Relaxed crystal structures

MgMn5Ti(PO4)6 (P1), relaxed in r2SCAN+U:
{"group": "P1", "cell": {"a": 8.461, "b": 8.688, "c": 8.696, "alpha": 60.55, "beta": 59.08, "gamma": 62.25}, "sites": [["Mg", "1a", 0.0022, 0.002, -0.0014], ["Mn", "1a", 0.2102, 0.9625, 0.2299], ["Mn", "1a", 0.262, 0.5867, 0.8907], ["Mn", "1a", 0.3214, 0.2861, 0.4979], ["Mn", "1a", 0.7524, 0.138, 0.3749], ["Mn", "1a", 0.8007, 0.7804, 0.0148], ["Ti", "1a", 0.6885, 0.4967, 0.7118], ["P", "1a", 0.0043, 0.3936, 0.8866], ["P", "1a", -0.0075, 0.1019, 0.6124], ["P", "1a", 0.4872, 0.8823, 0.822], ["P", "1a", 0.4916, 0.5834, 0.4236], ["P", "1a", 0.5236, 0.1782, 0.1189], ["P", "1a", 1.0024, 0.6789, 0.3076], ["O", "1a", 0.0265, 0.5273, 0.9358], ["O", "1a", -0.0128, 0.919, 0.7864], ["O", "1a", 0.1817, 0.53, 0.3277], ["O", "1a", 0.1893, 0.3302, 0.7326], ["O", "1a", 0.1817, 0.1285, 0.5609], ["O", "1a", 0.2799, 0.9434, 0.9565], ["O", "1a", 0.3032, 0.7202, 0.4143], ["O", "1a", 0.3598, 0.1218, 0.1617], ["O", "1a", 0.4916, 0.7155, 0.7938], ["O", "1a", 0.492, 0.5454, 0.6192], ["O", "1a", 0.5097, 0.3722, 0.961], ["O", "1a", 0.5195, 0.3938, 0.4229], ["O", "1a", 0.539, 0.0322, 0.6307], ["O", "1a", 0.5165, 0.2004, 0.2887], ["O", "1a", 0.6268, 0.8231, 0.9163], ["O", "1a", 0.6687, 0.6441, 0.2611], ["O", "1a", 0.7209, 0.0407, 0.0596], ["O", "1a", 0.8198, 0.629, 0.4656], ["O", "1a", 0.8381, 0.4929, 0.8138], ["O", "1a", 0.8265, 0.2626, 0.6781], ["O", "1a", 0.9767, 0.8748, 0.29], ["O", "1a", 0.9743, 0.0907, 0.4532], ["O", "1a", 0.9526, 0.2241, 0.062], ["O", "1a", 1.0101, 0.7168, 0.1053]]}

MgMnO2 (I-42d), relaxed in r2SCAN+U:
{"group": "I-42d", "cell": {"a": 4.663, "c": 9.205}, "sites": [["Mg", "4a", 0, 0, 0], ["Mn", "4b", 0, 0, 0.5], ["O", "8d", 0.2342, 0.25, 0.125]]}

MnTiO2 (I41/amd), relaxed in r2SCAN+U:
{"group": "I4_1/amd", "origin": 1, "cell": {"a": 4.437, "c": 8.8}, "sites": [["Ti", "4a", 0, 0, 0], ["Mn", "4b", 0, 0, 0.5], ["O", "8e", 0, 0, 0.2463]]}

MnO (Pa-3), relaxed in r2SCAN+U:
{"group": "Pa-3", "cell": {"a": 5.776}, "sites": [["Mn", "8c", 0.3552, 0.3552, 0.3552], ["O", "8c", 0.1532, 0.1532, 0.1532]]}
